Relaxed structures: F-43m ZnSe(100) on P213 ZrOS(100)

2 cells of ZnSe(100) on 1 of ZrOS(100), with [001] along [010]; the film is strained by +1.1% and +1.1% in the plane and −1.2% along its normal. The learned potential PET-MAD placed the film on the substrate, for up to three pairs of terminations. DFT then relaxed up to 6 Å on each side of the interface, with the rest of the substrate held and the rest of the film rigid, and the same atoms of each slab alone.

The interface (14 O, 14 S, 14 Se, 14 Zn and 14 Zr atoms), relaxed in r2SCAN+rVV10:
70
Lattice="5.708 0 0 0 5.708 0 0 0 53.76" pbc="T T F"
S 5.55 0.614 6.732
O 5.296 3.346 7.75
Zr 0.767 4.808 8.283
Zr 4.797 1.88 8.91
S 3.228 5.301 9.263
O 0.475 0.588 9.639
O 3.336 2.386 10.382
S 0.463 3.357 10.543
Zr 1.879 1.055 11.035
Zr 3.884 3.859 11.776
O 2.33 5.158 12.259
S 5.209 0.477 12.376
S 2.381 2.381 13.292
O 5.168 3.394 13.36
Zr 1.022 4.686 13.842
Zr 4.686 1.832 14.651
O 0.54 0.54 15.133
S 3.327 5.235 15.201
S 0.473 3.327 16.146
O 3.394 2.314 16.214
Zr 1.832 1.022 16.696
Zr 3.876 3.876 17.505
O 2.314 5.168 17.987
S 5.235 0.473 18.055
S 2.381 2.381 19
O 5.168 3.394 19.068
Zr 1.022 4.686 19.55
Zr 4.686 1.832 20.359
O 0.54 0.54 20.841
S 3.327 5.235 20.909
O 3.379 2.314 21.921
S 0.475 3.33 21.858
Zr 1.833 1.016 22.409
Zr 3.839 3.884 23.201
S 5.236 0.485 23.654
O 2.338 5.203 23.763
S 2.367 2.384 24.766
O 5.102 3.446 24.755
Zr 0.972 4.657 25.272
Zr 4.724 1.689 25.907
O 0.236 0.302 26.455
Se 3.033 0.058 27.275
S 0.328 3.146 27.533
Zn 1.657 1.56 28.665
Zn 4.524 4.487 28.728
Se 0.244 0.187 30.113
Se 3.101 3 30.077
Zn 4.523 1.61 31.496
Zn 1.683 4.439 31.464
Se 3.099 0.164 32.869
Se 0.253 3.03 32.873
Zn 1.675 1.597 34.258
Zn 4.529 4.451 34.258
Se 0.248 0.17 35.653
Se 3.102 3.024 35.653
Zn 4.529 1.597 37.047
Zn 1.675 4.451 37.047
Se 3.102 0.17 38.441
Se 0.248 3.024 38.441
Zn 1.675 1.597 39.835
Zn 4.529 4.451 39.835
Se 0.248 0.17 41.229
Se 3.102 3.024 41.229
Zn 4.512 1.611 42.617
Zn 1.688 4.434 42.616
Se 3.101 0.167 44.03
Se 0.248 3.022 44.03
Zn 1.32 1.236 45.325
Zn 4.885 4.801 45.326
Se 0.237 0.178 47.042

The strained slab of F-43m ZnSe(100) alone (14 Se and 14 Zn atoms), relaxed in r2SCAN+rVV10:
28
Lattice="5.708 0 0 0 5.708 0 0 0 33.6" pbc="T T F"
Se 3.097 0.172 6.793
Zn 2.05 1.241 8.526
Zn 4.166 4.833 8.526
Se 0.252 0.181 9.825
Se 3.108 3.034 9.825
Zn 4.553 1.626 11.232
Zn 1.659 4.44 11.23
Se 3.107 0.177 12.608
Se 0.254 3.032 12.635
Zn 1.682 1.605 14.011
Zn 4.536 4.459 14.011
Se 0.255 0.178 15.405
Se 3.109 3.032 15.405
Zn 4.536 1.605 16.799
Zn 1.682 4.459 16.799
Se 3.109 0.178 18.193
Se 0.255 3.032 18.193
Zn 1.682 1.605 19.587
Zn 4.536 4.459 19.587
Se 0.255 0.178 20.982
Se 3.109 3.032 20.982
Zn 4.519 1.619 22.369
Zn 1.695 4.442 22.369
Se 3.108 0.175 23.782
Se 0.255 3.03 23.782
Zn 1.326 1.245 25.077
Zn 4.892 4.81 25.078
Se 0.244 0.186 26.794

The interface (14 O, 14 S, 14 Se, 14 Zn and 14 Zr atoms), relaxed in r2SCAN+rVV10:
70
Lattice="5.708 0 0 0 5.708 0 0 0 53.76" pbc="T T F"
S 2.578 2.355 7.097
O 5.412 3.293 7.255
Zr 1.189 4.28 7.94
Zr 4.662 1.896 8.488
O 0.548 0.471 8.759
S 3.433 5.222 9.011
O 3.439 2.306 10.109
S 0.511 3.268 10.099
Zr 1.829 0.99 10.394
Zr 3.849 3.899 11.371
S 5.26 0.463 11.849
O 2.299 5.192 11.775
S 2.381 2.381 12.817
O 5.168 3.394 12.884
Zr 1.022 4.686 13.367
Zr 4.686 1.832 14.176
O 0.54 0.54 14.658
S 3.327 5.235 14.725
O 3.394 2.314 15.738
S 0.473 3.327 15.671
Zr 1.832 1.022 16.221
Zr 3.876 3.876 17.03
O 2.314 5.168 17.512
S 5.235 0.473 17.579
S 2.381 2.381 18.525
O 5.168 3.394 18.592
Zr 1.022 4.686 19.075
Zr 4.686 1.832 19.884
O 0.54 0.54 20.366
S 3.327 5.235 20.433
O 3.379 2.316 21.439
S 0.476 3.331 21.387
Zr 1.834 1.02 21.934
Zr 3.843 3.878 22.728
S 5.225 0.485 23.179
O 2.353 5.212 23.289
S 2.379 2.387 24.286
O 5.095 3.446 24.297
Zr 0.965 4.653 24.753
Zr 4.758 1.681 25.479
O 0.367 0.357 25.948
S 3.191 0.298 26.949
Se 0.413 3.255 27.151
Zn 1.88 1.659 28.317
Zn 4.571 4.757 28.35
Se 0.384 0.357 29.745
Se 3.231 3.197 29.713
Zn 4.671 1.805 31.118
Zn 1.806 4.611 31.113
Se 3.237 0.353 32.492
Se 0.383 3.21 32.519
Zn 1.812 1.783 33.893
Zn 4.666 4.637 33.893
Se 0.385 0.356 35.287
Se 3.239 3.21 35.287
Zn 4.666 1.783 36.681
Zn 1.812 4.637 36.681
Se 3.239 0.356 38.075
Se 0.385 3.21 38.075
Zn 1.812 1.783 39.469
Zn 4.666 4.637 39.469
Se 0.385 0.356 40.864
Se 3.239 3.21 40.864
Zn 4.679 1.766 42.251
Zn 1.795 4.651 42.252
Se 3.239 0.354 43.664
Se 0.384 3.208 43.664
Zn 2.167 2.134 44.96
Zn 4.31 4.277 44.959
Se 3.227 3.218 46.676

The interface (14 O, 14 S, 14 Se, 14 Zn and 14 Zr atoms), relaxed in r2SCAN+rVV10:
70
Lattice="5.708 0 0 0 5.708 0 0 0 51.2" pbc="T T F"
O 0.837 0.576 6.77
Zr 4.854 1.415 6.938
S 3.427 5.129 6.868
O 3.295 2.33 7.919
S 0.43 3.29 7.875
Zr 1.885 0.961 8.409
Zr 3.895 3.849 9.183
S 5.213 0.503 9.633
O 2.337 5.128 9.708
S 2.393 2.365 10.729
O 5.17 3.416 10.778
Zr 1.05 4.66 11.246
Zr 4.686 1.832 12.035
O 0.54 0.54 12.517
S 3.327 5.235 12.584
S 0.473 3.327 13.53
O 3.394 2.314 13.597
Zr 1.832 1.022 14.079
Zr 3.876 3.876 14.889
S 5.235 0.473 15.438
O 2.314 5.168 15.371
S 2.381 2.381 16.384
O 5.168 3.394 16.451
Zr 1.022 4.686 16.933
Zr 4.686 1.832 17.743
O 0.54 0.54 18.225
S 3.327 5.235 18.292
S 0.473 3.327 19.238
O 3.394 2.314 19.305
Zr 1.832 1.022 19.787
Zr 3.882 3.869 20.605
O 2.298 5.145 21.039
S 5.228 0.477 21.154
S 2.376 2.365 22.108
O 5.168 3.38 22.171
Zr 1.032 4.692 22.627
Zr 4.666 1.817 23.454
S 3.294 5.187 23.928
O 0.478 0.505 23.999
S 0.664 3.323 24.901
O 3.524 2.093 25.178
Zr 1.921 0.969 25.375
Zn 4.577 3.295 26.386
Se 3.042 4.809 27.445
Se 0.316 1.664 27.63
Zn 1.712 3.258 28.88
Zn 4.527 0.302 28.99
Se 3.131 1.821 30.307
Se 0.281 4.612 30.34
Zn 1.71 0.373 31.698
Zn 4.559 3.201 31.726
Se 0.281 1.787 33.101
Se 3.135 4.641 33.101
Zn 4.561 0.36 34.496
Zn 1.708 3.214 34.496
Se 3.135 1.787 35.89
Se 0.281 4.641 35.89
Zn 1.708 0.36 37.284
Zn 4.561 3.214 37.284
Se 0.281 1.787 38.678
Se 3.135 4.641 38.678
Zn 4.561 0.36 40.072
Zn 1.708 3.214 40.072
Se 3.125 1.792 41.469
Se 0.285 4.632 41.467
Zn 1.704 0.358 42.878
Zn 4.558 3.214 42.878
Se 0.12 1.629 44.322
Se 3.291 4.799 44.325
Zn 1.699 3.22 44.429

The strained slab of F-43m ZnSe(100) alone (14 Se and 14 Zn atoms), relaxed in r2SCAN+rVV10:
28
Lattice="5.708 0 0 0 5.708 0 0 0 30.24" pbc="T T F"
Zn 4.562 3.21 6.585
Se 0.44 1.623 6.691
Se 2.978 4.796 6.691
Zn 4.565 0.352 8.135
Zn 1.711 3.207 8.132
Se 3.147 1.79 9.548
Se 0.273 4.623 9.548
Zn 1.711 0.352 10.928
Zn 4.565 3.206 10.946
Se 0.281 1.776 12.328
Se 3.135 4.63 12.328
Zn 4.562 0.349 13.722
Zn 1.708 3.204 13.722
Se 3.135 1.776 15.116
Se 0.281 4.63 15.116
Zn 1.708 0.349 16.511
Zn 4.562 3.204 16.511
Se 0.281 1.776 17.905
Se 3.135 4.63 17.905
Zn 4.562 0.349 19.299
Zn 1.708 3.204 19.299
Se 3.126 1.781 20.695
Se 0.286 4.622 20.693
Zn 1.705 0.347 22.105
Zn 4.558 3.204 22.105
Se 0.12 1.618 23.548
Se 3.292 4.789 23.551
Zn 1.7 3.21 23.655
